Relaxed structures from a DFT study of interstitial Cu at the 90° Shockley partial in Ge (Fd-3m)

They can include metastable forms and reference structures, such as a clean host or a free molecule. Learned potentials proposed many of the starting structures, and made any amorphous part.

The defect in the dipole's cell (CuGe576, charge -1), relaxed in r2SCAN:
577
Lattice="19.6782 -19.7375 0.0104 21.9969 19.7375 -0.0297 0 0 16.0607" pbc="T T T"
Ge 20.511 -16.863 0.018
Ge 22.789 -16.021 0.016
Ge 15.734 -13.579 0.006
Ge 22.695 -13.564 0.009
Ge 18.051 -12.747 0.011
Ge 24.974 -12.696 0.007
Ge 11 -10.289 0.019
Ge 18.019 -10.279 0.008
Ge 24.947 -10.254 0.003
Ge 20.34 -9.457 0.007
Ge 20.371 -6.994 0.008
Ge 27.269 -6.995 -0.005
Ge 15.73 -6.165 0.001
Ge 22.695 -6.168 0.004
Ge 29.576 -6.192 0.017
Ge 8.611 -6.143 0.01
Ge 8.529 -3.667 -0.001
Ge 15.832 -3.694 0.002
Ge 22.8 -3.706 0.005
Ge 29.613 -3.747 0.025
Ge 3.838 -2.882 0.028
Ge 18.204 -2.883 0.001
Ge 25.13 -2.882 -0.004
Ge 18.519 -0.429 0.009
Ge 20.852 0.415 -0.011
Ge 35.517 2.83 -0.019
Ge 7.675 2.916 -0.004
Ge 21.15 2.869 0.001
Ge 14.358 3.02 0.017
Ge 30.615 3.58 0.035
Ge 23.498 3.697 -0.001
Ge 37.831 3.69 -0.015
Ge 16.66 3.766 0.003
Ge 30.644 6.084 0.016
Ge 16.721 6.203 0.005
Ge 23.609 6.159 -0.001
Ge 32.986 6.949 -0.006
Ge 19.025 7.01 -0.001
Ge 25.952 6.968 0
Ge 25.982 9.438 -0.002
Ge 12.159 9.46 -0.014
Ge 19.046 9.458 0.002
Ge 14.458 10.26 0.021
Ge 21.354 10.273 -0.001
Ge 28.315 10.257 0.008
Ge 21.321 12.727 0.001
Ge 28.29 12.736 -0.004
Ge 16.72 13.516 -0.017
Ge 23.625 13.557 -0.005
Ge 23.534 16.015 -0.005
Ge 18.897 16.832 -0.019
Ge 3.527 -0.416 0.1
Ge 1.176 0.413 0.058
Ge 7.954 0.448 0.073
Ge 14.432 12.694 0.054
Ge 31.924 -2.982 0.155
Ge 13.924 0.642 0.275
Ge 32.463 -0.643 0.72
Ge 11.606 0.649 1.306
Ge 34.792 -0.621 1.707
Ge 11.044 3.002 1.842
Ge 12.198 -6.086 1.942
Ge 12.235 -3.58 1.874
Ge 24.331 0.402 1.939
Ge 8.717 7.067 1.938
Ge 17.043 -16.863 2.019
Ge 19.339 -16.024 2.023
Ge 19.233 -13.566 2.017
Ge 26.126 -13.529 1.999
Ge 14.503 -12.806 2.013
Ge 21.535 -12.738 2.015
Ge 14.5 -10.308 2.008
Ge 21.501 -10.28 2.011
Ge 28.378 -10.249 1.983
Ge 16.838 -9.471 2.018
Ge 30.691 -9.493 2.002
Ge 9.835 -9.431 2.026
Ge 23.804 -9.443 2.012
Ge 30.685 -7.075 2.009
Ge 16.873 -6.99 2.021
Ge 23.832 -6.992 2.011
Ge 9.842 -6.924 2.013
Ge 19.217 -6.175 2.017
Ge 26.142 -6.173 2.003
Ge 5.039 -3.692 2.039
Ge 19.323 -3.707 2.021
Ge 26.234 -3.719 2.005
Ge 35.222 -3.011 2.009
Ge 21.671 -2.879 2.01
Ge 28.546 -2.916 2.041
Ge 7.359 -2.825 2.046
Ge 14.678 -2.819 1.987
Ge 28.798 -0.453 1.96
Ge 21.96 -0.423 1.991
Ge 17.49 0.423 2.038
Ge 39.361 0.409 1.984
Ge 4.27 2.883 2.017
Ge 17.717 2.881 2.015
Ge 24.653 2.855 1.995
Ge 34.169 3.525 1.989
Ge 27.048 3.639 1.99
Ge 20.038 3.706 2.01
Ge 6.513 3.767 1.982
Ge 13.273 3.899 1.998
Ge 34.154 6.05 1.987
Ge 27.126 6.122 1.997
Ge 20.143 6.165 2.008
Ge 13.3 6.304 2.011
Ge 29.487 6.92 2.037
Ge 15.609 7.037 2.014
Ge 22.466 6.989 2.007
Ge 29.505 9.425 2.014
Ge 15.611 9.465 2.024
Ge 22.5 9.45 2.009
Ge 17.903 10.286 2.01
Ge 24.821 10.274 2.004
Ge 17.862 12.731 2.008
Ge 24.797 12.741 2.005
Ge 20.153 13.555 2.003
Ge 27.118 13.577 2.005
Ge 20.049 16.006 1.993
Ge 22.331 16.842 1.994
Ge 22.019 19.305 2.001
Ge 32.973 -6.28 2.104
Ge 15.178 -0.387 2.083
Ge 4.69 0.434 2.102
Ge 31.703 2.756 2.111
Ge 32.958 -3.857 2.162
Ge 7.099 -0.354 2.203
Ge 31.085 0.348 2.438
Ge 11.746 -0.358 3.608
Ge 35.76 0.352 3.82
Ge 11.134 -2.766 3.91
Ge 38.179 -0.437 3.945
Ge 27.657 0.374 3.94
Ge 9.891 3.855 3.864
Ge 9.874 6.278 3.922
Ge 20.513 -16.858 4.031
Ge 22.791 -16.016 4.032
Ge 15.725 -13.591 4.019
Ge 22.689 -13.565 4.023
Ge 18.046 -12.758 4.023
Ge 24.976 -12.732 4.017
Ge 11.003 -10.303 4.024
Ge 18.019 -10.291 4.021
Ge 24.938 -10.288 4.015
Ge 20.341 -9.466 4.019
Ge 27.23 -9.468 3.998
Ge 13.334 -9.435 4.007
Ge 20.374 -7.004 4.018
Ge 27.233 -7.041 4.01
Ge 13.35 -6.929 3.985
Ge 29.543 -6.309 4.013
Ge 22.693 -6.171 4.017
Ge 8.682 -6.051 4.029
Ge 15.712 -6.135 4.027
Ge 29.568 -3.904 4.026
Ge 15.787 -3.652 4.035
Ge 22.797 -3.713 4.012
Ge 8.674 -3.533 4.023
Ge 3.8 -2.89 4.033
Ge 18.18 -2.867 4.029
Ge 25.118 -2.889 4.007
Ge 3.476 -0.426 4.038
Ge 25.342 -0.432 3.986
Ge 1.143 0.415 4.016
Ge 20.865 0.414 4.032
Ge 28.161 2.807 4.035
Ge 35.485 2.823 3.972
Ge 14.295 2.908 3.982
Ge 21.16 2.869 4.014
Ge 7.627 3.015 4.016
Ge 16.606 3.713 4.018
Ge 23.509 3.693 4.002
Ge 37.81 3.678 3.988
Ge 16.698 6.168 4.021
Ge 23.62 6.16 4.007
Ge 32.996 6.924 4.005
Ge 19.007 6.989 4.015
Ge 25.964 6.975 4.001
Ge 12.161 7.073 4.015
Ge 19.033 9.442 4.016
Ge 12.154 9.491 4.022
Ge 26.002 9.454 4.004
Ge 14.468 10.245 4.042
Ge 21.339 10.27 4.014
Ge 28.339 10.293 4.012
Ge 21.303 12.728 4.013
Ge 28.34 12.789 4.006
Ge 16.717 13.533 4.029
Ge 23.607 13.551 4.008
Ge 23.501 16.009 4.004
Ge 18.901 16.847 4.004
Ge 36.328 -3.761 4.051
Ge 18.495 -0.412 4.086
Ge 14.038 0.445 4.063
Ge 30.606 3.574 4.146
Ge 30.641 6.079 4.078
Ge 14.45 12.666 4.077
Ge 31.796 -3.004 4.181
Ge 8.069 0.629 4.301
Ge 31.218 -0.653 4.722
Ge 10.373 0.642 5.345
Ge 28.903 -0.652 5.756
Ge 10.928 2.985 5.872
Ge 17.017 -16.871 6.034
Ge 19.321 -16.038 6.037
Ge 19.221 -13.577 6.035
Ge 26.123 -13.513 6.039
Ge 14.552 -12.75 6.029
Ge 21.526 -12.75 6.033
Ge 14.525 -10.27 6.014
Ge 21.489 -10.292 6.03
Ge 28.385 -10.26 6.001
Ge 16.858 -9.454 6.026
Ge 23.792 -9.464 6.022
Ge 30.684 -9.462 6.037
Ge 9.832 -9.433 6.028
Ge 16.889 -6.984 6.023
Ge 23.812 -7.016 6.025
Ge 30.679 -7.042 6.045
Ge 9.841 -6.932 6.03
Ge 19.23 -6.172 6.025
Ge 26.117 -6.211 6.018
Ge 12.192 -6.094 6.009
Ge 26.174 -3.775 6.02
Ge 5.021 -3.713 6.027
Ge 19.338 -3.71 6.023
Ge 12.223 -3.591 5.985
Ge 28.476 -3.032 6.007
Ge 21.684 -2.878 6.022
Ge 35.166 -2.905 6.04
Ge 7.322 -2.824 6.018
Ge 21.975 -0.425 6.032
Ge 34.89 -0.435 5.954
Ge 24.306 0.418 6.011
Ge 39.339 0.4 5.968
Ge 4.273 2.896 6.027
Ge 17.703 2.873 6.029
Ge 24.629 2.87 6.02
Ge 13.236 3.746 5.999
Ge 20.035 3.697 6.02
Ge 27.001 3.68 6.017
Ge 34.311 3.668 6.017
Ge 6.522 3.79 6.042
Ge 34.224 6.144 6.008
Ge 13.269 6.191 6.007
Ge 20.141 6.16 6.02
Ge 27.107 6.151 6.019
Ge 8.732 7.045 5.957
Ge 15.575 6.994 6.031
Ge 22.467 6.979 6.015
Ge 29.461 6.962 6.049
Ge 15.594 9.434 6.049
Ge 22.499 9.441 6.015
Ge 29.495 9.451 6.027
Ge 17.893 10.261 6.026
Ge 24.822 10.261 6.013
Ge 17.861 12.707 6.029
Ge 24.791 12.728 6.009
Ge 20.147 13.558 6.02
Ge 27.109 13.558 6.011
Ge 20.052 16.016 6.021
Ge 22.338 16.848 6.015
Ge 22.037 19.315 5.993
Ge 32.979 -6.265 6.087
Ge 32.952 -3.845 6.14
Ge 14.633 -2.817 6.068
Ge 6.816 -0.385 6.121
Ge 4.517 0.43 6.061
Ge 17.318 0.428 6.096
Ge 31.985 2.802 6.134
Ge 14.893 -0.348 6.204
Ge 32.597 0.388 6.415
Ge 10.235 -0.39 7.62
Ge 27.919 0.338 7.847
Ge 10.853 -2.804 7.916
Ge 36.024 0.406 7.942
Ge 9.891 3.842 7.912
Ge 20.508 -16.864 8.047
Ge 22.787 -16.023 8.044
Ge 15.736 -13.574 8.045
Ge 22.693 -13.566 8.041
Ge 18.053 -12.744 8.046
Ge 24.971 -12.699 8.038
Ge 10.998 -10.279 8.034
Ge 18.02 -10.277 8.04
Ge 24.944 -10.257 8.034
Ge 13.344 -9.46 8.025
Ge 20.341 -9.456 8.038
Ge 27.245 -9.44 8.009
Ge 13.377 -6.971 8.001
Ge 20.372 -6.993 8.038
Ge 27.263 -7.002 8.025
Ge 15.731 -6.164 8.033
Ge 22.695 -6.168 8.034
Ge 29.569 -6.204 8.048
Ge 8.612 -6.143 8.038
Ge 36.306 -3.759 8.041
Ge 8.53 -3.667 8.028
Ge 15.833 -3.693 8.033
Ge 22.799 -3.706 8.034
Ge 3.837 -2.88 8.049
Ge 18.205 -2.882 8.033
Ge 25.129 -2.883 8.025
Ge 18.518 -0.429 8.04
Ge 25.501 -0.436 7.955
Ge 38.336 -0.43 8.026
Ge 20.851 0.415 8.02
Ge 28.201 2.806 7.98
Ge 35.523 2.843 8.03
Ge 7.676 2.916 8.025
Ge 21.15 2.868 8.032
Ge 14.359 3.02 8.048
Ge 23.497 3.697 8.03
Ge 37.837 3.696 8.031
Ge 16.661 3.766 8.035
Ge 30.644 6.086 8.038
Ge 16.721 6.203 8.038
Ge 23.609 6.159 8.029
Ge 9.867 6.264 7.966
Ge 12.165 7.04 8.01
Ge 19.026 7.009 8.029
Ge 25.951 6.969 8.031
Ge 32.983 6.963 7.999
Ge 25.982 9.439 8.028
Ge 12.16 9.461 8.018
Ge 19.046 9.458 8.033
Ge 21.353 10.276 8.022
Ge 28.315 10.257 8.039
Ge 21.32 12.731 8.02
Ge 28.29 12.736 8.026
Ge 16.713 13.535 8.03
Ge 23.624 13.559 8.018
Ge 23.533 16.018 8.016
Ge 18.891 16.838 8.03
Ge 29.599 -3.764 8.052
Ge 3.521 -0.415 8.104
Ge 1.164 0.411 8.053
Ge 7.956 0.448 8.099
Ge 30.613 3.581 8.067
Ge 14.458 10.264 8.056
Ge 14.431 12.698 8.092
Ge 31.902 -2.997 8.173
Ge 13.924 0.642 8.306
Ge 32.467 -0.663 8.664
Ge 11.606 0.649 9.338
Ge 34.743 -0.559 9.772
Ge 12.234 -3.579 9.905
Ge 11.044 3.002 9.873
Ge 26.126 -13.529 10.029
Ge 21.531 -12.742 10.047
Ge 14.504 -10.304 10.043
Ge 21.498 -10.285 10.043
Ge 28.378 -10.248 10.013
Ge 30.692 -9.489 10.034
Ge 23.8 -9.447 10.043
Ge 30.686 -7.07 10.042
Ge 23.827 -6.997 10.042
Ge 9.841 -6.925 10.041
Ge 19.218 -6.175 10.048
Ge 26.136 -6.179 10.034
Ge 12.197 -6.085 9.973
Ge 26.223 -3.728 10.035
Ge 21.672 -2.879 10.04
Ge 14.678 -2.819 10.018
Ge 28.775 -0.474 9.973
Ge 21.96 -0.423 10.021
Ge 24.33 0.401 9.969
Ge 39.421 0.377 10.05
Ge 4.268 2.882 10.045
Ge 17.718 2.88 10.046
Ge 24.655 2.855 10.024
Ge 27.051 3.637 10.018
Ge 34.167 3.611 10.006
Ge 20.039 3.705 10.041
Ge 6.511 3.766 10.011
Ge 13.273 3.899 10.029
Ge 27.128 6.12 10.026
Ge 34.145 6.107 9.995
Ge 20.145 6.163 10.037
Ge 13.3 6.305 10.042
Ge 15.609 7.039 10.045
Ge 22.466 6.991 10.035
Ge 8.717 7.068 9.968
Ge 29.506 9.421 10.044
Ge 22.5 9.452 10.035
Ge 17.904 10.287 10.039
Ge 24.822 10.276 10.033
Ge 17.866 12.732 10.041
Ge 24.797 12.742 10.032
Ge 20.161 13.545 10.027
Ge 27.117 13.578 10.033
Ge 20.069 15.989 10.022
Ge 22.346 16.838 10.019
Ge 22.059 19.301 10.01
Ge 17.054 -16.904 10.051
Ge 19.336 -16.032 10.058
Ge 19.23 -13.574 10.05
Ge 14.507 -12.802 10.051
Ge 16.84 -9.468 10.05
Ge 9.835 -9.433 10.053
Ge 16.875 -6.988 10.053
Ge 32.971 -6.26 10.137
Ge 5.038 -3.691 10.065
Ge 19.325 -3.707 10.052
Ge 35.208 -2.951 10.074
Ge 28.532 -2.93 10.066
Ge 7.359 -2.827 10.073
Ge 15.177 -0.387 10.115
Ge 4.682 0.431 10.119
Ge 17.49 0.422 10.069
Ge 31.72 2.754 10.135
Ge 29.491 6.915 10.067
Ge 15.612 9.467 10.057
Ge 32.951 -3.832 10.197
Ge 7.094 -0.355 10.226
Ge 31.062 0.332 10.412
Ge 11.743 -0.358 11.64
Ge 33.889 0.781 11.785
Ge 11.131 -2.767 11.94
Ge 9.889 3.856 11.894
Ge 24.976 -12.733 12.047
Ge 24.937 -10.29 12.046
Ge 27.229 -9.469 12.029
Ge 13.332 -9.434 12.038
Ge 20.37 -7.01 12.049
Ge 27.231 -7.042 12.04
Ge 13.349 -6.929 12.016
Ge 29.54 -6.305 12.044
Ge 22.69 -6.175 12.048
Ge 22.795 -3.716 12.044
Ge 25.116 -2.891 12.039
Ge 38.276 -0.479 12.016
Ge 25.341 -0.432 12.015
Ge 1.161 0.406 12.044
Ge 27.655 0.367 11.963
Cu 36.148 0.353 11.988
Ge 35.405 2.824 11.996
Ge 14.294 2.908 12.012
Ge 21.163 2.869 12.045
Ge 7.624 3.015 12.046
Ge 37.793 3.593 12.018
Ge 16.606 3.712 12.049
Ge 23.513 3.694 12.033
Ge 23.622 6.161 12.037
Ge 9.875 6.279 11.952
Ge 32.992 6.933 12.037
Ge 19.008 6.986 12.043
Ge 25.967 6.974 12.031
Ge 12.162 7.076 12.046
Ge 19.036 9.438 12.042
Ge 26.002 9.454 12.034
Ge 21.342 10.266 12.043
Ge 28.34 10.291 12.043
Ge 21.309 12.722 12.041
Ge 28.338 12.789 12.036
Ge 23.612 13.549 12.038
Ge 23.51 16.005 12.033
Ge 18.972 16.837 12.041
Ge 20.516 -16.868 12.062
Ge 22.791 -16.019 12.063
Ge 15.707 -13.648 12.052
Ge 22.69 -13.568 12.054
Ge 18.028 -12.782 12.054
Ge 10.999 -10.299 12.056
Ge 18.011 -10.307 12.051
Ge 20.334 -9.476 12.05
Ge 8.682 -6.055 12.061
Ge 15.711 -6.135 12.057
Ge 29.56 -3.901 12.058
Ge 15.787 -3.652 12.065
Ge 36.374 -3.736 12.077
Ge 8.671 -3.535 12.054
Ge 3.806 -2.89 12.063
Ge 18.181 -2.867 12.06
Ge 3.488 -0.426 12.067
Ge 18.497 -0.413 12.117
Ge 14.036 0.445 12.094
Ge 20.869 0.414 12.064
Ge 28.165 2.8 12.061
Ge 30.645 6.065 12.107
Ge 16.698 6.167 12.051
Ge 12.156 9.496 12.052
Ge 14.468 10.257 12.071
Ge 14.457 12.681 12.105
Ge 16.725 13.553 12.053
Ge 31.783 -2.989 12.217
Ge 30.612 3.553 12.176
Ge 8.058 0.627 12.331
Ge 31.2 -0.635 12.76
Ge 10.365 0.641 13.375
Ge 28.889 -0.655 13.791
Ge 34.922 -0.431 13.916
Ge 10.925 2.983 13.902
Ge 14.526 -10.276 14.04
Ge 28.385 -10.258 14.031
Ge 26.115 -6.212 14.048
Ge 12.191 -6.094 14.04
Ge 12.221 -3.591 14.016
Ge 28.471 -3.033 14.041
Ge 35.175 -2.9 14.049
Ge 24.312 0.417 14.044
Ge 39.446 0.371 13.984
Ge 13.234 3.745 14.029
Ge 20.036 3.697 14.05
Ge 27.008 3.676 14.047
Ge 34.296 3.704 14.044
Ge 27.111 6.148 14.05
Ge 13.268 6.191 14.037
Ge 8.732 7.046 13.987
Ge 22.468 6.98 14.046
Ge 22.5 9.442 14.048
Ge 24.822 10.261 14.045
Ge 17.87 12.7 14.044
Ge 24.791 12.727 14.042
Ge 27.109 13.558 14.043
Ge 17.031 -16.914 14.066
Ge 19.32 -16.044 14.066
Ge 19.221 -13.584 14.063
Ge 26.123 -13.513 14.069
Ge 14.548 -12.757 14.052
Ge 21.524 -12.752 14.062
Ge 21.488 -10.295 14.061
Ge 16.857 -9.456 14.055
Ge 23.791 -9.465 14.053
Ge 30.685 -9.458 14.067
Ge 9.833 -9.441 14.067
Ge 16.889 -6.985 14.052
Ge 23.811 -7.018 14.056
Ge 30.681 -7.037 14.074
Ge 9.841 -6.937 14.065
Ge 32.978 -6.254 14.116
Ge 19.229 -6.174 14.055
Ge 26.171 -3.778 14.052
Ge 5.02 -3.713 14.061
Ge 19.339 -3.711 14.054
Ge 21.685 -2.879 14.053
Ge 7.32 -2.824 14.051
Ge 14.632 -2.817 14.098
Ge 21.979 -0.425 14.065
Ge 4.508 0.427 14.102
Ge 17.318 0.428 14.126
Ge 4.272 2.895 14.06
Ge 17.704 2.873 14.059
Ge 24.633 2.87 14.051
Ge 6.521 3.79 14.074
Ge 20.142 6.16 14.051
Ge 34.213 6.165 14.054
Ge 15.574 6.994 14.059
Ge 29.466 6.955 14.079
Ge 15.595 9.435 14.074
Ge 29.496 9.445 14.058
Ge 17.895 10.256 14.05
Ge 20.16 13.54 14.056
Ge 20.079 15.988 14.053
Ge 22.357 16.841 14.051
Ge 22.106 19.311 14.053
Ge 32.959 -3.829 14.167
Ge 6.81 -0.385 14.159
Ge 14.893 -0.348 14.234
Ge 31.989 2.786 14.173
Ge 32.608 0.368 14.51
Ge 10.233 -0.39 15.652
Ge 10.853 -2.804 15.947
Ge 27.931 0.34 15.886
Ge 36.033 0.393 15.92
Ge 9.891 3.842 15.943
Ge 27.248 -9.435 16.039
Ge 13.376 -6.973 16.03
Ge 36.319 -3.786 16.038
Ge 25.509 -0.436 15.991
Ge 38.35 -0.435 15.998
Ge 28.203 2.807 16.018
Ge 9.866 6.263 15.996
Ge 12.165 7.039 16.039
Ge 13.343 -9.463 16.052
